Relaxed structures: amorphous SiO2/HfO2 with an oxide layer of 50% Cs and 50% Zr

Each slab has the added oxide between SiO2 below and HfO2 above. Learned potentials melted, quenched and relaxed it. DFT then relaxed only its middle, for up to 12 steps.

A slab (Cs4Hf24O106Si24Zr4), relaxed in r2SCAN:
162
Lattice="10.5 0 0 0 10.5 0 0 0 30" pbc="T T F"
O 0.076 7.246 5.257
O 2.615 6.814 5.433
O 3.907 4.44 5.837
O 7.717 6.801 5.786
O 5.443 2.107 5.923
O 1.752 9.341 5.899
O 6.523 4.466 5.974
Si 1.427 7.761 6.008
O 3.986 0.092 6.083
O 5.176 6.732 6.075
Si 9.23 7.217 6.186
Si 3.738 6.014 6.265
O 6.92 10.473 6.269
Si 5.208 3.607 6.4
O 9.103 8.836 6.372
Si 6.545 5.991 6.542
Si 5.449 0.635 6.603
Si 2.524 10.424 6.83
Si 8.323 10.082 7.04
O 1.488 1.186 7.056
O 9.348 0.839 7.242
O 9.539 5.99 7.23
O 10.342 3.313 7.27
O 1.266 7.563 7.625
Si 0.108 1.765 7.751
O 3.376 6.123 7.85
O 5.057 3.62 8.017
Si 10.142 4.735 8.051
O 5.37 0.556 8.222
O 6.45 5.825 8.193
O 2.964 9.984 8.349
O 7.96 9.428 8.466
Si 2.001 6.512 8.621
O 1.083 5.178 8.661
Si 5.653 4.68 9.08
Si 4.172 0.146 9.228
O 9.097 4.274 9.18
O 0.407 1.91 9.373
O 6.657 3.879 10.002
Si 7.938 9.11 10.035
O 3.948 1.47 10.114
O 4.479 5.223 10.086
O 2.454 7.052 10.052
O 6.634 8.132 10.291
O 4.493 9.534 10.387
Si 8.17 4.144 10.485
O 9.168 8.111 10.534
O 7.89 10.464 10.868
Si 0.628 2.333 10.958
Si 3.507 6.169 10.951
O 8.194 5.619 11.14
Si 5.393 8.505 11.245
O 0.337 3.928 11.293
O 2.143 2.32 11.529
Si 3.648 1.903 11.639
O 8.374 3.011 11.583
Si 9.051 6.88 11.604
O 4.446 7.253 11.703
O 10.381 1.233 11.838
O 2.535 5.377 11.965
O 0.078 6.438 11.952
Si 0.949 5.074 12.271
Zr 8.418 1.186 12.442
O 4.66 2.948 12.369
Cs 1.264 9.239 12.588
O 6.028 8.949 12.674
O 3.945 0.802 12.851
O 8.178 7.317 12.901
O 6.576 1.306 13.278
O 8.589 9.775 13.355
Si 5.119 1.822 13.541
Si 7.43 8.649 13.453
Cs 6.326 5.02 13.716
O 0.833 4.743 13.827
O 9.141 1.525 14.498
O 4.951 2.297 15.026
O 7.19 8.578 15.028
Si 0.976 5.137 15.443
O 0.202 9.449 15.374
Cs 3.855 8.976 15.479
Hf 8.924 9.972 15.482
O 0.514 6.65 15.693
O 2.534 4.981 15.868
Hf 9.145 2.585 16.13
O 0.067 3.968 16.132
O 7.399 3.292 16.177
O 5.456 6.273 16.182
Cs 2.171 1.705 16.471
O 8.896 0.82 17.048
Hf 5.781 2.276 16.975
Zr 6.856 7.519 17.08
O 8.773 8.615 17.057
O 4.949 0.561 17.198
Zr 4.007 5.353 17.183
Zr 0.283 8.059 17.207
O 5.628 8.777 17.646
O 1.775 9.322 17.646
O 4.435 3.474 17.659
O 3.449 6.502 18.589
O 0.23 6.68 18.588
O 7.02 6.538 18.726
O 6.883 1.466 18.75
O 0.11 1.256 18.988
Hf 8.739 0.122 19.115
Hf 5.354 10.278 19.119
O 3.409 0.741 19.249
O 10.158 9.184 19.425
Hf 1.576 10.229 19.461
O 7.299 9.35 19.667
O 1.861 3.352 20.136
O 4.857 8.654 20.195
O 5.21 3.402 20.342
O 8.772 3.409 20.258
Hf 0.136 7.321 20.444
Hf 3.482 7.189 20.491
Hf 6.832 7.455 20.464
O 1.936 8.602 20.489
Hf 3.527 2.326 20.564
Hf 0.082 2.533 20.562
Hf 6.963 2.511 20.583
O 8.699 0.945 20.927
O 8.733 6.717 20.95
O 5.385 0.921 20.972
O 1.706 6.155 21.036
O 5.253 6.258 21.035
O 1.636 0.997 21.099
O 3.481 7.429 22.638
O 6.991 7.423 22.634
O 10.498 7.429 22.636
O 3.485 2.181 22.655
O 6.991 2.177 22.653
O 10.495 2.181 22.655
O 3.493 4.9 22.848
O 6.992 4.894 22.839
O 10.493 4.899 22.848
O 6.993 10.149 22.832
O 3.491 10.154 22.838
O 10.496 10.153 22.838
Hf 1.743 0.772 23.136
Hf 5.243 0.767 23.131
Hf 8.744 0.766 23.131
Hf 1.742 6.016 23.127
Hf 5.244 6.011 23.122
Hf 8.743 6.01 23.122
Hf 3.493 3.43 24.242
Hf 6.993 3.428 24.239
Hf 10.493 3.429 24.243
Hf 3.491 8.678 24.224
Hf 6.993 8.675 24.218
Hf 10.495 8.677 24.223
O 1.742 2.134 24.618
O 5.243 2.131 24.608
O 8.743 2.129 24.611
O 1.741 7.384 24.602
O 5.241 7.382 24.589
O 8.744 7.379 24.59
O 5.245 9.822 24.65
O 8.742 9.82 24.648
O 1.743 4.579 24.661
O 5.246 4.576 24.661
O 8.739 4.575 24.66
O 1.743 9.826 24.655

A slab (Cs4Hf24O106Si24Zr4), relaxed in r2SCAN:
162
Lattice="10.5 0 0 0 10.5 0 0 0 30" pbc="T T F"
O 3.287 2.171 5.449
O 3.533 9.895 5.393
O 1.272 0.677 5.482
O 3.229 7.18 5.742
O 9.991 2.781 5.836
Si 2.821 0.724 5.996
O 2.45 4.68 5.959
O 5.011 3.895 6.136
O 9.232 0.253 6.185
Si 0.002 1.269 6.243
O 7.404 2.807 6.292
Si 3.462 3.5 6.356
Si 3.416 8.642 6.423
Si 2.376 6.126 6.654
Si 8.826 3.444 6.763
O 0.836 6.633 6.816
O 8.62 5.064 6.862
Si 6.089 3.212 7.14
O 1.993 8.897 7.219
O 7.237 9.408 7.31
O 4.726 8.61 7.356
Si 8.752 9.887 7.484
O 3.221 0.674 7.602
O 6.768 6.92 7.556
Si 0.744 7.982 7.746
O 9.786 8.64 7.657
O 0.48 1.343 7.802
O 5.498 1.942 7.962
O 3.233 3.182 7.955
Si 7.53 5.58 7.978
Si 6.188 8.374 7.974
O 6.457 4.384 8.191
O 3.021 6.167 8.168
O 9.069 2.975 8.306
Si 3.953 1.817 8.504
O 8.807 0.345 8.804
Si 9.789 1.639 8.863
O 1.16 7.64 9.277
O 8.158 5.864 9.44
Si 2.58 6.899 9.636
O 6.261 8.489 9.572
O 3.773 1.609 10.062
O 3.825 7.857 10.079
O 10.188 1.791 10.439
O 7.896 3.218 10.561
Si 8.349 4.815 10.618
O 9.933 4.431 10.832
Si 5.152 8.537 10.761
O 2.242 6.032 10.975
O 4.985 10.082 11.165
Si 9.394 2.924 11.258
Si 3.909 0.787 11.51
Cs 4.781 4.315 11.518
O 2.5 10.498 11.73
O 7.718 5.276 12.012
O 5.856 7.792 12.052
Cs 8.981 8.166 12.187
O 1.397 8.146 12.4
Si 2.131 6.692 12.532
O 4.394 1.763 12.633
O 9.066 2.99 12.826
O 3.62 7.191 12.831
Si 1.763 9.694 12.928
Si 8.494 4.503 13.324
O 0.323 10.291 13.327
Si 5.034 7.512 13.491
O 9.574 5.572 13.679
O 1.699 5.659 13.651
Cs 6.933 0.611 13.863
O 5.416 6.063 14.131
O 7.294 4.294 14.393
O 2.508 9.781 14.387
O 5.062 8.758 14.485
Si 6.621 5.617 15.131
O 7.549 6.947 15.091
O 10.002 8.126 15.108
Zr 0.382 5.218 15.284
O 9.348 0.54 15.432
O 10.136 3.413 15.382
Zr 0.483 9.893 15.37
Cs 3.711 3.06 15.621
Si 8.861 7.4 16.002
Zr 3.971 9.253 16.243
O 9.488 6.016 16.541
O 6.152 5.097 16.558
O 1.98 8.58 16.578
Hf 9.746 1.988 16.696
O 1.651 4.822 16.738
O 1.03 0.906 16.78
O 4.875 7.793 17.04
O 8.28 8.453 17.065
O 5.654 10.372 17.165
O 8.781 0.701 18.092
O 8.147 3.075 18.072
Hf 6.565 8.302 18.07
O 5.541 2.822 18.267
O 0.274 2.821 18.358
Zr 6.752 4.533 18.42
O 3.1 10.011 18.354
Hf 6.764 1.135 18.491
O 2.739 2.873 18.541
O 2.825 6.37 18.504
Hf 1.695 8.154 18.529
Hf 1.507 4.673 18.712
O 7.422 6.493 18.669
Hf 1.457 1.083 18.857
O 0.263 6.809 18.854
O 0.432 9.656 18.977
O 7.063 9.782 19.288
O 5.206 8.078 19.73
O 5.221 4.805 19.772
Hf 4.178 2.897 19.882
Hf 9.346 2.91 19.917
Hf 9.124 6.339 19.913
Hf 9.123 10.12 19.865
O 5.271 1.099 19.989
Hf 4.055 6.427 20.015
Hf 4.228 9.899 20.023
O 10.442 4.644 20.057
O 0.008 1.236 20.287
O 7.938 4.566 20.332
O 2.799 1.105 20.434
O 7.914 1.384 20.413
O 2.766 4.659 20.435
O 2.722 8.235 20.4
O 8.618 8.188 20.442
O 3.919 2.94 22.063
O 9.172 2.934 22.079
O 3.92 6.441 22.059
O 9.171 6.436 22.08
O 3.918 9.942 22.063
O 9.17 9.933 22.077
O 1.394 2.94 22.261
O 6.645 2.942 22.268
O 1.391 6.439 22.257
O 6.647 6.444 22.268
O 1.391 9.937 22.258
O 6.643 9.946 22.27
Hf 2.511 1.189 22.544
Hf 2.51 4.691 22.544
Hf 2.51 8.189 22.542
Hf 7.762 1.192 22.564
Hf 7.762 4.692 22.564
Hf 7.761 8.195 22.562
Hf 5.172 6.444 23.648
Hf 5.172 2.943 23.651
Hf 10.431 2.936 23.659
Hf 10.43 6.437 23.659
Hf 5.17 9.944 23.651
Hf 10.429 9.935 23.657
O 3.88 1.196 24.02
O 9.139 1.186 24.032
O 3.879 4.697 24.018
O 9.134 4.685 24.037
O 3.879 8.194 24.016
O 9.134 8.193 24.036
O 1.081 1.186 24.076
O 6.322 1.196 24.086
O 1.077 4.69 24.076
O 6.319 4.694 24.081
O 1.078 8.184 24.076
O 6.319 8.195 24.082

A slab (Cs4Hf24O106Si24Zr4), relaxed in r2SCAN:
162
Lattice="10.5 0 0 0 10.5 0 0 0 30" pbc="T T F"
O 6.418 1.572 5.38
O 6.151 4.342 5.406
O 4.098 6.416 5.382
O 1.29 6.825 5.426
O 9.166 7.465 5.526
O 8.534 3.008 5.553
O 7.341 9.453 5.687
Si 6.956 3.012 5.95
O 4.811 10.078 5.946
O 0.769 2.7 5.952
O 10.021 4.987 6.015
Si 5.498 5.743 6.014
O 6.619 6.899 5.958
Si 6.309 0.128 6.14
Si 2.75 7.057 6.121
Si 10.364 6.546 6.156
Si 7.791 7.989 6.24
O 2.642 0.963 6.41
Si 9.867 3.431 6.361
O 2.774 8.665 6.351
Si 3.431 10.082 6.774
Si 2.055 2.389 6.909
O 3.116 3.634 6.929
O 5.06 5.32 7.52
O 2.64 6.227 7.514
O 6.863 2.955 7.583
O 6.517 0.387 7.725
O 10.346 6.828 7.767
O 8.091 8.083 7.848
O 9.66 3.035 7.936
Si 3.524 4.917 7.873
O 3.594 10.123 8.381
O 1.585 2.335 8.467
Si 6.589 1.735 8.61
Si 9.029 7.041 8.687
O 8.13 5.674 8.861
Si 0.19 2.824 9.197
O 5.256 2.055 9.443
O 3.435 4.607 9.42
O 7.79 1.511 9.632
Si 3.43 9.741 9.961
O 9.558 7.424 10.136
O 10.281 1.624 10.203
O 0.21 4.133 10.162
O 6.03 4.6 10.335
Si 7.351 5.556 10.279
O 4.241 8.359 10.368
O 9.134 9.824 10.502
Si 8.907 0.908 10.619
O 6.764 7.069 10.584
O 1.958 9.516 10.611
Si 4.431 4.582 10.672
O 3.891 0.487 10.895
Si 4.757 1.824 10.965
O 8.439 4.982 11.332
Si 9.457 8.481 11.345
O 4.027 3.203 11.431
O 6.554 9.76 11.53
Si 10.088 4.71 11.592
O 4.098 5.851 11.582
Si 4.129 7.445 11.739
Si 6.757 8.17 11.789
O 8.346 1.181 12.111
O 5.854 1.668 12.117
O 0.344 6.041 12.103
O 0.24 8.623 12.245
Si 1.761 9.088 12.192
O 8.256 8.052 12.384
Si 6.919 0.511 12.545
O 2.789 7.85 12.499
O 5.456 7.741 12.68
O 10.207 3.832 12.93
O 1.928 10.015 13.482
Cs 7.124 3.896 13.811
O 6.774 0.231 14.093
Cs 1.782 2.225 14.083
Zr 0.487 5.652 14.14
O 9.474 10.206 14.12
O 0.326 7.482 14.848
O 2.209 5.035 14.961
Zr 0.501 9.42 15.015
O 9.51 5.072 15.408
Hf 8.282 0.378 15.566
O 8.854 2.21 15.604
Cs 4.279 9.03 15.588
O 1.764 10.227 16.459
O 9.755 10.014 16.647
Cs 7.762 7.251 16.732
Hf 9.243 3.739 16.778
O 6.852 10.302 16.893
O 1.031 3.529 17.047
Hf 2.492 4.971 16.966
O 7.255 4.007 17.098
O 2.058 6.846 17.167
O 4.231 4.603 18.136
Hf 0.774 10.351 18.139
O 4.792 1.637 18.455
O 9.974 1.659 18.48
O 9.718 4.722 18.539
O 5.095 8.785 18.516
Hf 6.058 3.432 18.602
O 10.199 8.524 18.59
Hf 6.104 0.022 18.676
O 1.946 1.37 19.009
O 1.783 5.079 18.955
Zr 1.211 7.18 18.978
O 7.238 1.838 19.075
Hf 0.867 3.188 19.133
O 2.196 9.04 19.113
O 7.887 7.004 19.634
O 7.111 4.345 19.93
O 7.672 10.046 19.914
Hf 8.857 1.383 20.147
Zr 3.607 1.696 20.137
Hf 3.96 8.433 20.096
Hf 3.547 5.081 20.18
Hf 8.74 5.285 20.175
Hf 8.97 8.53 20.186
O 2.565 6.896 20.4
O 2.366 3.336 20.527
O 4.861 3.337 20.543
O 9.948 3.219 20.64
O 4.954 6.696 20.625
O 10.277 6.82 20.642
O 4.722 10.38 20.586
O 10.171 10.352 20.599
O 3.735 1.56 22.279
O 8.985 1.56 22.282
O 3.735 5.062 22.279
O 8.985 5.061 22.281
O 3.736 8.56 22.279
O 8.985 8.559 22.281
O 1.012 1.558 22.481
O 6.264 1.56 22.477
O 1.013 5.057 22.48
O 6.264 5.059 22.476
O 1.014 8.558 22.478
O 6.263 8.56 22.476
Hf 5.152 3.31 22.762
Hf 10.401 3.307 22.767
Hf 5.151 6.809 22.761
Hf 10.401 6.807 22.767
Hf 5.152 10.311 22.763
Hf 10.402 10.306 22.766
Hf 2.488 1.557 23.866
Hf 7.737 1.558 23.867
Hf 2.489 5.056 23.866
Hf 7.738 5.059 23.866
Hf 2.49 8.556 23.865
Hf 7.737 8.559 23.866
O 3.784 3.309 24.234
O 9.033 3.31 24.24
O 3.785 6.81 24.237
O 9.034 6.809 24.241
O 3.785 10.309 24.235
O 9.034 10.308 24.239
O 1.343 3.307 24.294
O 6.593 3.31 24.29
O 1.345 6.807 24.291
O 6.593 6.81 24.288
O 1.343 10.306 24.291
O 6.592 10.31 24.288

A slab (Cs4Hf24O106Si24Zr4), relaxed in r2SCAN:
162
Lattice="10.5 0 0 0 10.5 0 0 0 30" pbc="T T F"
O 2.559 4.74 5.391
O 4.433 6.752 5.405
O 5.259 4.156 5.461
O 10.474 4.151 5.728
Si 4.066 5.213 5.839
O 2.59 8.597 5.838
O 5.955 1.586 5.946
O 5.133 9.379 5.901
O 7.864 3.404 6.139
O 10.284 9.016 6.116
Si 4.122 8.143 6.244
Si 6.244 3.152 6.325
Si 1.242 4.993 6.343
O 0.971 6.608 6.374
O 7.634 10.082 6.402
Si 1.165 8.214 6.546
Si 6.064 0.06 6.559
Si 9.262 3.897 6.803
Si 8.955 9.348 7.042
O 3.843 5.244 7.438
O 9.126 5.378 7.445
O 8.441 7.936 7.616
O 4.256 7.725 7.843
O 5.896 3.523 7.871
O 1.379 4.453 7.895
O 9.848 2.943 8.018
O 5.434 0.229 8.059
O 1.408 8.662 8.079
O 6.817 6.023 8.219
Si 8.358 6.497 8.295
O 9.446 10.3 8.256
Si 3.867 6.323 8.632
Si 6.134 4.733 8.933
Si 0.545 3.571 8.992
O 2.383 6.583 9.312
Si 5.585 1.094 9.395
O 4.348 2.173 9.427
O 1.635 2.459 9.421
O 7.071 1.777 9.512
Si 1.649 8.042 9.543
O 4.851 5.581 9.639
O 8.735 6.117 9.859
Si 9.789 9.872 9.866
O 0.135 8.441 10.093
O 0.227 4.526 10.233
Si 2.964 2.154 10.258
O 6.626 4.184 10.337
O 2.761 8.626 10.559
O 5.435 0.13 10.661
O 0.153 0.522 10.651
Si 7.248 2.758 10.811
O 8.444 9.719 10.806
O 2.825 0.663 10.852
Si 9.3 4.929 10.883
O 8.727 3.364 11.098
O 3.091 3.16 11.544
Si 2.938 9.77 11.68
O 6.418 2.079 11.996
Si 0.537 0.522 12.262
Si 5.45 0.508 12.264
O 9.364 5.567 12.338
Si 8.299 9.841 12.447
O 4.298 9.613 12.53
O 1.551 9.764 12.572
Cs 4.361 6.016 12.658
O 9.547 0.355 12.948
O 1.399 1.756 12.925
O 6.818 10.331 12.948
Si 2.954 2.407 13.003
O 4.293 1.439 13.112
O 8.571 8.463 13.202
Zr 9.019 6.675 13.931
O 3.044 3.394 14.244
O 0.547 7.284 14.329
O 7.171 6.114 14.424
Cs 6.83 2.908 14.763
O 9.847 5.585 15.618
Si 0.787 6.537 15.73
Cs 3.518 10.01 15.752
Cs 9.786 10.042 15.949
O 4.88 5.101 15.971
O 1.748 5.267 16.083
Zr 3.387 3.827 16.228
Zr 6.389 6.437 16.268
O 8.216 7.423 16.644
O 4.663 2.328 16.665
O 1.443 2.72 16.809
O 8.884 2.758 16.782
Zr 10.407 4.021 16.852
O 1.046 7.651 16.88
O 5.287 7.906 16.884
O 3.279 3.614 18.42
O 10.157 5.761 18.359
O 6.639 6.072 18.395
O 10.44 0.85 18.529
O 6.734 0.921 18.5
O 6.769 3.437 18.478
O 3.222 8.769 18.524
O 3.254 1.004 18.613
Hf 8.539 7.241 18.567
Hf 8.415 2.247 18.731
Hf 5.025 2.284 18.653
O 3.276 6.306 18.684
O 10.29 3.303 18.779
Hf 1.612 2.237 18.858
Hf 1.581 7.555 18.853
Hf 4.962 7.586 18.877
O 10.006 8.52 19.033
O 7.128 8.558 19.188
Hf 6.728 4.801 20.067
Hf 3.292 4.873 20.096
Hf 3.261 10.136 20.092
Hf 6.639 10.23 20.122
Hf 10.394 10.186 20.108
O 4.992 3.71 20.247
Hf 10.246 4.793 20.172
O 8.446 3.609 20.325
O 1.601 3.71 20.332
O 1.563 8.993 20.338
O 4.954 9.02 20.319
O 8.522 0.716 20.463
O 5.014 1.029 20.52
O 1.393 6.248 20.505
O 8.507 6.192 20.481
O 1.518 0.999 20.586
O 5.081 6.247 20.551
O 3.257 5.087 22.225
O 6.759 5.088 22.225
O 10.26 5.087 22.224
O 3.259 10.336 22.227
O 6.757 10.337 22.227
O 10.26 10.336 22.227
O 3.259 2.362 22.419
O 6.759 2.362 22.421
O 10.256 2.362 22.419
O 3.258 7.614 22.417
O 6.758 7.613 22.42
O 10.258 7.613 22.419
Hf 1.507 1.247 22.708
Hf 5.008 1.247 22.709
Hf 8.507 1.248 22.71
Hf 1.507 6.497 22.707
Hf 5.007 6.498 22.707
Hf 8.508 6.498 22.708
Hf 3.259 3.833 23.808
Hf 6.759 3.834 23.808
Hf 10.258 3.834 23.808
Hf 3.258 9.083 23.809
Hf 6.759 9.084 23.81
Hf 10.259 9.083 23.81
O 1.507 2.686 24.231
O 5.008 2.686 24.234
O 8.508 2.685 24.237
O 1.507 5.128 24.181
O 5.007 5.128 24.181
O 8.51 5.127 24.181
O 1.508 7.935 24.233
O 5.007 7.936 24.233
O 8.509 7.935 24.235
O 1.509 10.378 24.184
O 5.008 10.377 24.185
O 8.508 10.376 24.184

A slab (Cs4Hf24O106Si24Zr4), relaxed in r2SCAN:
162
Lattice="10.5 0 0 0 10.5 0 0 0 30" pbc="T T F"
O 8.712 0.802 5.347
O 3.571 0.845 5.514
O 0.924 1.578 5.462
O 3.072 6.178 5.503
O 9.361 3.34 5.589
O 2.744 3.464 5.603
O 6.132 10.405 5.745
O 8.337 8.736 5.789
Si 9.87 1.815 5.927
O 0.664 5.128 5.91
Si 2.43 1.911 6.031
O 8.807 6.131 5.999
O 4.128 8.732 5.973
Si 7.721 10.218 6.091
Si 2.249 4.91 6.151
Si 9.651 4.77 6.333
Si 4.583 10.281 6.272
Si 3.612 7.319 6.559
Si 8.448 7.494 6.829
O 4.711 6.505 7.438
O 9.931 1.533 7.53
O 7.008 7.413 7.523
O 2.352 7.602 7.569
O 2.51 1.845 7.658
O 7.852 10.403 7.703
O 2.392 4.998 7.776
O 4.439 0.126 7.875
O 9.295 4.494 7.905
O 9.434 7.773 8.107
O 7.606 2.42 8.199
O 6.715 4.896 8.287
Si 6.062 6.389 8.298
Si 8.604 1.15 8.384
Si 2.115 6.365 8.608
Si 3.667 1.329 8.677
Si 7.96 3.932 8.658
O 4.771 2.489 9.053
O 0.648 6.24 9.235
Si 9.927 7.242 9.553
O 5.776 6.981 9.761
O 8.931 0.79 9.913
O 3.092 6.626 9.888
O 2.864 0.799 9.975
O 8.493 3.766 10.158
O 0.021 8.532 10.337
Si 4.872 3.224 10.542
O 8.821 6.518 10.521
Si 4.505 6.455 10.637
O 4.732 4.832 10.651
O 6.289 2.839 11.2
Si 8.642 0.492 11.479
Si 7.794 3.346 11.539
O 3.793 2.698 11.631
Zr 2.221 1.562 11.686
O 7.407 9.965 11.716
Si 0.065 8.776 11.939
O 0.954 3.067 11.972
O 4.696 7.272 12.01
O 10.018 10.343 12.122
O 8.445 1.974 12.183
Si 8.786 6.237 12.177
O 7.795 4.692 12.406
O 1.612 8.767 12.441
O 10.1 5.294 12.601
Zr 6.294 8.515 12.616
O 9.686 7.673 12.679
O 7.431 6.987 12.892
Si 0.449 4.066 13.131
O 2.658 0.476 13.252
Si 2.303 9.461 13.743
Cs 5.12 4.662 13.795
O 1.622 4.656 14.155
O 10.336 3.14 14.396
O 3.618 8.755 14.352
O 6.264 9.319 14.374
O 1.138 9.457 14.891
Si 1.073 3.642 15.408
Cs 8.408 1.141 15.487
O 2.34 2.68 15.625
Cs 8.455 6.858 15.875
Zr 4.884 9.423 15.889
Cs 2.924 6.324 16.159
Si 1.502 9.883 16.431
O 3.028 10.486 16.412
O 5.485 0.757 16.652
Zr 3.897 2.1 16.739
O 0.507 4.324 16.727
O 5.494 7.82 16.769
O 0.468 0.51 16.913
O 4.946 3.776 16.852
O 1.407 8.561 17.379
O 6.887 5.902 18.482
O 1.592 2.539 18.621
O 9.516 2.508 18.632
O 9.616 6.066 18.595
O 4.409 9.435 18.633
O 6.978 9.465 18.571
O 4.163 2.058 18.683
O 6.736 2.438 18.673
O 1.625 5.949 18.68
O 4.373 5.991 18.709
Hf 0.434 4.256 18.848
Hf 5.674 4.269 18.791
Hf 5.72 7.67 18.839
O 9.834 9.463 18.808
Hf 0.266 0.918 18.878
Hf 5.788 0.618 18.971
Hf 0.414 7.652 18.958
O 1.922 0.485 20.028
Hf 8.276 5.941 20.139
Hf 2.929 2.442 20.218
Hf 8.2 2.503 20.187
Hf 3.026 5.947 20.173
O 1.947 7.866 20.241
Hf 3.23 9.446 20.247
Hf 8.335 9.435 20.177
O 7.189 7.681 20.318
O 7.193 0.673 20.439
O 1.879 4.206 20.426
O 7.119 4.25 20.373
O 4.4 4.084 20.483
O 9.682 0.777 20.648
O 9.675 4.24 20.571
O 4.478 7.7 20.633
O 4.483 0.645 20.679
O 9.707 7.666 20.664
O 3.295 2.434 22.296
O 8.549 2.452 22.295
O 3.3 5.923 22.302
O 8.552 5.951 22.294
O 3.294 9.446 22.305
O 8.547 9.441 22.303
O 0.572 2.445 22.497
O 5.824 2.443 22.483
O 0.579 5.946 22.494
O 5.825 5.939 22.485
O 0.573 9.442 22.51
O 5.819 9.444 22.499
Hf 4.703 0.694 22.785
Hf 9.96 0.695 22.788
Hf 4.704 4.189 22.779
Hf 9.96 4.197 22.781
Hf 4.711 7.689 22.783
Hf 9.96 7.692 22.792
Hf 2.044 2.441 23.884
Hf 7.288 2.447 23.876
Hf 2.043 5.937 23.886
Hf 7.293 5.942 23.876
Hf 2.044 9.441 23.893
Hf 7.291 9.444 23.884
O 8.58 0.701 24.25
O 8.58 4.202 24.246
O 3.335 7.684 24.25
O 0.893 0.695 24.318
O 3.334 0.694 24.262
O 6.141 0.7 24.308
O 0.89 4.195 24.314
O 3.333 4.18 24.256
O 6.139 4.194 24.305
O 0.895 7.687 24.323
O 6.144 7.69 24.307
O 8.583 7.693 24.259

A slab (Cs4Hf24O106Si24Zr4), relaxed in r2SCAN:
162
Lattice="10.5 0 0 0 10.5 0 0 0 30" pbc="T T F"
O 4.519 5.859 5.314
O 4.384 8.617 5.416
O 6.736 7.377 5.453
O 4.951 3.143 5.649
O 8.844 5.83 5.791
Si 5.155 7.275 5.837
O 5.227 0.574 5.851
O 8.979 3.137 5.99
O 2.621 10.382 6.103
O 0.638 4.596 6.248
Si 4.517 4.554 6.305
Si 4.161 9.939 6.322
Si 8.043 7.101 6.388
O 9.036 8.365 6.45
O 8.569 0.456 6.497
Si 9.541 4.578 6.507
O 1.422 2.11 6.558
Si 5.426 1.963 6.666
Si 8.461 1.982 7.012
O 3.075 4.313 6.998
Si 1.598 0.597 7.139
Si 1.624 3.633 7.112
O 6.899 2.22 7.231
Si 9.264 9.726 7.286
O 0.322 10.137 7.331
O 5.689 4.797 7.412
O 5.017 7.252 7.464
O 7.51 6.721 7.886
O 4.508 1.939 8.02
O 4.37 9.854 7.962
O 9.303 4.631 8.14
Si 6.006 6.187 8.184
O 9.339 2.092 8.393
O 2.257 0.732 8.617
O 1.1 3.578 8.665
Si 3.866 0.668 8.803
O 8.564 9.489 8.754
Si 10.008 3.449 9.025
O 5.944 5.851 9.732
Si 8.561 8.936 10.298
O 4.156 0.787 10.369
O 9.766 3.87 10.526
O 7.377 7.892 10.617
O 10.005 8.21 10.628
Cs 3.49 4.22 10.777
O 4.719 7.268 11.061
Si 6.412 6.661 11.173
O 8.371 10.279 11.211
O 2.029 7.492 11.448
O 7.483 5.221 11.47
O 7.98 2.471 11.573
Si 8.54 4.018 11.621
Si 3.652 0.528 11.905
Si 0.489 7.885 11.884
Si 3.551 7.857 11.975
O 2.076 0.961 12.08
Si 8.414 1.04 12.224
O 3.722 9.456 12.187
O 0.601 9.252 12.731
O 9.941 1.078 12.842
O 4.673 1.44 12.777
O 10.345 6.73 12.827
O 6.368 6.963 12.865
O 9.422 4.18 12.969
Si 0.892 0.322 13.058
O 7.268 0.82 13.376
O 3.763 7.196 13.453
Si 5.923 1.689 13.838
Si 9.998 5.444 13.819
O 6.344 3.239 13.997
Si 5.297 7.28 14.069
O 1.436 0.33 14.547
O 0.869 5.023 14.55
O 8.754 5.778 14.802
O 5.442 8.688 14.847
Cs 8.736 8.664 15.126
Zr 6.949 4.835 15.151
O 5.464 6.113 15.157
O 5.447 1.122 15.263
Cs 2.16 7.532 16.032
Cs 8.506 1.827 16.299
O 0.89 2.412 16.347
Hf 1.442 4.261 16.344
Zr 5.282 10.006 16.381
Zr 1.55 0.576 16.583
O 7.05 4.372 16.942
O 3.237 4.706 16.907
O 0.042 9.99 17.03
O 3.319 10.031 16.965
O 7.045 9.85 17.079
O 0.323 5.412 17.369
O 5.194 0.569 18.69
O 1.745 0.795 18.69
O 5.245 3.266 18.829
O 5.282 5.828 18.753
O 5.105 8.599 18.751
O 8.678 0.61 18.885
O 8.718 3.296 18.871
O 1.642 3.623 18.855
Zr 3.662 4.538 18.884
O 8.587 5.836 18.88
O 8.72 8.607 18.922
O 1.696 8.676 18.883
Hf 6.936 4.638 19.082
Hf 10.24 4.641 19.124
Hf 6.991 9.906 19.14
Hf 10.364 9.917 19.125
Hf 3.447 9.945 19.156
O 3.196 6.18 20.065
Hf 1.697 2.142 20.344
Hf 5.168 7.237 20.26
Hf 5.202 1.974 20.37
Hf 8.692 1.985 20.41
O 0.087 6.18 20.368
Hf 8.635 7.233 20.358
Hf 1.672 7.431 20.442
O 0.016 0.91 20.55
O 3.423 0.889 20.575
O 6.91 0.86 20.617
O 6.876 6.125 20.62
O 3.466 3.415 20.775
O 6.944 3.397 20.807
O 6.882 8.616 20.767
O 3.469 8.655 20.824
O 10.43 8.684 20.842
O 10.437 3.412 20.853
O 1.693 2.26 22.501
O 5.185 2.258 22.503
O 8.68 2.258 22.503
O 1.69 7.516 22.477
O 5.183 7.512 22.481
O 8.681 7.513 22.477
O 1.69 4.787 22.686
O 5.185 4.785 22.697
O 8.686 4.784 22.692
O 1.692 10.043 22.675
O 5.195 10.041 22.678
O 8.69 10.042 22.676
Hf 3.437 3.669 22.989
Hf 6.935 3.671 22.99
Hf 10.438 3.672 22.984
Hf 3.442 8.924 22.956
Hf 6.94 8.923 22.959
Hf 10.441 8.927 22.955
Hf 1.693 1.003 24.079
Hf 5.192 1.002 24.082
Hf 8.69 1.002 24.081
Hf 1.689 6.265 24.066
Hf 5.185 6.265 24.073
Hf 8.687 6.264 24.068
O 3.435 7.556 24.434
O 6.935 7.557 24.435
O 10.437 7.557 24.427
O 3.439 2.297 24.463
O 6.935 2.299 24.464
O 10.439 2.298 24.454
O 3.434 5.114 24.509
O 6.938 5.117 24.507
O 10.44 5.117 24.502
O 3.443 10.353 24.493
O 6.944 10.354 24.498
O 10.442 10.354 24.493
